Relaxed point defects in TiC2O6 (Pa-3)

Each is one defect in a periodic cell, named by the atoms that it adds and removes. Nearby atoms may have rearranged, and its site needn't be the most stable one. Unless it was free, the lattice is the bulk crystal's, which may come from another functional.

One interstitial H atom (C16HO48Ti8, charge +1), loosely relaxed in r2SCAN+rVV10:
73
Lattice="7.4801 7.4801 0 7.4801 0 -7.4801 0 7.4801 -7.4801" pbc="T T T"
O 13.555 13.648 -14.356
O 9.794 10.449 -13.789
O 11.781 12.532 -13.631
C 12.592 13.507 -13.503
C 9.792 9.784 -12.655
O 12.486 14.354 -12.563
O 10.645 8.856 -12.501
O 8.928 10.055 -11.77
Ti 7.477 3.773 -11.207
Ti 11.207 7.489 -11.219
Ti 7.487 11.242 -11.2
O 6.134 5.027 -10.598
O 5.083 8.734 -10.618
O 12.583 8.734 -10.622
O 4.335 6.153 -9.959
O 6.883 9.868 -9.992
O 9.98 8.109 -9.874
O 14.354 9.894 -9.949
O 8.739 4.348 -9.85
C 5.158 5.187 -9.787
C 6.069 8.896 -9.813
C 13.555 8.909 -9.822
O 8.735 11.809 -9.816
C 8.905 5.166 -8.881
O 13.748 8.076 -8.856
C 9.826 8.919 -8.891
C 8.933 12.637 -8.871
O 5.005 4.385 -8.802
O 6.23 8.099 -8.831
O 8.122 6.16 -8.726
O 10.655 9.875 -8.712
O 8.135 13.648 -8.735
O 9.873 4.969 -8.058
O 8.838 8.764 -8.093
O 9.899 12.493 -8.056
Ti 3.777 3.742 -7.452
Ti 7.496 7.511 -7.482
Ti 3.777 11.242 -7.488
H 9.081 2.057 -7.311
O 5.126 2.455 -6.863
O 6.146 6.265 -6.865
O 5.044 9.972 -6.823
O 6.974 1.367 -6.28
O 4.406 5.069 -6.185
O 1.217 6.882 -6.163
O 6.884 8.878 -6.237
C 6.129 2.32 -6.087
O 8.736 6.905 -6.114
O 9.993 10.626 -6.107
C 5.184 6.077 -6.043
C 6.058 9.825 -6.038
C 1.397 6.088 -5.174
O 6.306 3.129 -5.111
C 8.887 6.099 -5.135
O 5.003 6.896 -5.075
C 9.804 9.827 -5.131
O 6.211 10.641 -5.068
O 0.592 5.114 -4.99
O 8.06 5.141 -4.958
O 10.603 8.84 -4.952
O 2.379 6.273 -4.376
O 9.878 6.244 -4.333
O 8.822 9.998 -4.33
Ti 3.745 0.008 -3.746
O 6.113 4.999 -3.128
O 4.314 6.123 -2.478
O 2.413 0.587 -2.365
C 5.144 5.17 -2.32
C 2.399 1.464 -1.473
O 3.222 2.411 -1.357
O 5.01 4.376 -1.31
O 1.41 1.369 -0.565
Ti 7.37 7.371 -0.01

One interstitial H atom (C16HO48Ti8, charge -1), loosely relaxed in r2SCAN+rVV10:
73
Lattice="7.4801 7.4801 0 7.4801 0 -7.4801 0 7.4801 -7.4801" pbc="T T T"
Ti 7.492 7.494 -14.947
O 13.609 13.714 -14.358
O 11.824 12.573 -13.686
O 10.088 10.585 -13.639
C 12.631 13.546 -13.549
O 12.475 14.377 -12.578
O 10.59 8.816 -12.344
C 10.099 10.107 -12.349
O 8.809 10.097 -11.857
H 10.741 10.753 -11.71
Ti 7.492 11.164 -11.239
O 6.097 4.977 -10.655
O 5.064 8.701 -10.615
O 12.584 8.75 -10.622
O 4.308 6.098 -9.981
O 6.862 9.823 -9.965
O 14.38 9.864 -9.967
O 8.708 4.342 -9.895
O 8.751 11.82 -9.859
C 5.129 5.129 -9.833
O 9.949 8.029 -9.841
C 6.037 8.868 -9.798
C 13.553 8.89 -9.811
O 4.977 4.31 -8.862
C 8.868 5.163 -8.923
C 9.781 8.871 -8.908
C 8.885 12.635 -8.891
O 8.059 6.146 -8.784
O 6.179 8.064 -8.811
O 13.721 8.086 -8.829
O 10.591 9.856 -8.756
O 8.075 13.611 -8.723
O 9.825 4.996 -8.099
O 8.792 8.746 -8.095
O 9.862 12.479 -8.066
Ti 11.165 3.721 -7.477
Ti 7.474 7.47 -7.49
Ti 11.195 11.2 -7.495
O 5.067 2.46 -6.899
O 6.147 6.175 -6.899
O 5.121 9.952 -6.923
O 4.347 5.061 -6.254
O 6.867 1.363 -6.223
O 8.741 6.868 -6.163
O 6.87 8.794 -6.21
C 6.033 2.321 -6.063
C 5.163 6.036 -6.091
O 1.247 6.868 -6.113
C 6.06 9.784 -6.087
O 9.943 10.604 -6.141
C 1.415 6.036 -5.154
C 8.87 6.058 -5.174
C 9.793 9.791 -5.165
O 6.144 3.133 -5.084
O 4.998 6.865 -5.137
O 6.211 10.603 -5.109
O 0.576 5.073 -5.014
O 8.032 5.122 -5.006
O 10.613 8.82 -5.015
O 2.4 6.149 -4.352
O 9.855 6.212 -4.364
O 8.823 9.946 -4.346
Ti 3.728 7.487 -3.793
Ti 11.199 7.466 -3.762
Ti 7.472 11.201 -3.757
O 6.141 4.973 -3.12
O 4.364 6.144 -2.491
O 2.46 0.57 -2.409
C 5.164 5.161 -2.318
C 2.32 1.412 -1.449
O 3.124 2.397 -1.338
O 4.976 4.364 -1.331
O 1.364 1.251 -0.612

One interstitial H atom (C16HO48Ti8, atomic moments summing to 0.9 μB), loosely relaxed in r2SCAN+rVV10:
73
Lattice="7.4801 7.4801 0 7.4801 0 -7.4801 0 7.4801 -7.4801" pbc="T T T"
O 13.537 13.645 -14.361
O 9.783 10.427 -13.787
O 11.768 12.533 -13.629
C 12.591 13.501 -13.504
C 9.787 9.761 -12.652
O 10.654 8.847 -12.497
O 12.487 14.33 -12.542
O 8.924 10.02 -11.765
Ti 7.477 3.788 -11.214
Ti 3.758 7.477 -11.228
Ti 11.23 7.484 -11.207
Ti 7.498 11.246 -11.21
O 6.129 5.039 -10.599
O 5.09 8.734 -10.62
O 12.578 8.766 -10.646
O 6.898 9.857 -9.976
O 8.744 4.377 -9.869
O 4.329 6.149 -9.924
O 9.981 8.099 -9.875
O 14.353 9.907 -9.95
C 5.159 5.185 -9.774
C 6.074 8.897 -9.81
C 13.547 8.924 -9.834
O 8.751 11.808 -9.842
C 8.898 5.18 -8.883
O 13.725 8.081 -8.879
C 9.829 8.917 -8.896
C 8.921 12.619 -8.874
O 5.025 4.368 -8.801
O 6.222 8.096 -8.826
O 8.104 6.168 -8.725
O 10.66 9.871 -8.724
O 8.11 13.604 -8.72
O 9.857 4.985 -8.057
O 8.841 8.769 -8.098
O 9.891 12.463 -8.058
Ti 14.861 7.4 -7.495
Ti 7.493 7.514 -7.477
Ti 3.765 11.237 -7.482
Ti 3.769 3.743 -7.45
H 9.074 2.068 -7.322
O 6.136 6.254 -6.866
O 5.105 2.47 -6.848
O 5.053 9.954 -6.822
O 6.935 1.366 -6.253
O 4.384 5.081 -6.179
O 6.895 8.87 -6.226
C 6.109 2.332 -6.068
O 1.248 6.917 -6.147
O 8.748 6.924 -6.116
O 9.973 10.626 -6.103
C 5.18 6.074 -6.038
C 6.066 9.823 -6.044
C 1.416 6.108 -5.172
O 6.294 3.152 -5.106
C 8.897 6.103 -5.147
O 5.022 6.89 -5.062
C 9.804 9.825 -5.124
O 6.23 10.651 -5.084
O 0.603 5.137 -4.999
O 8.07 5.142 -4.997
O 10.608 8.842 -4.953
O 2.4 6.271 -4.365
O 9.882 6.239 -4.337
O 8.832 9.997 -4.311
O 6.124 5.005 -3.134
O 4.337 6.134 -2.465
O 2.409 0.565 -2.365
C 5.158 5.165 -2.318
C 2.396 1.453 -1.485
O 3.222 2.393 -1.365
O 5.01 4.357 -1.331
O 1.396 1.384 -0.581
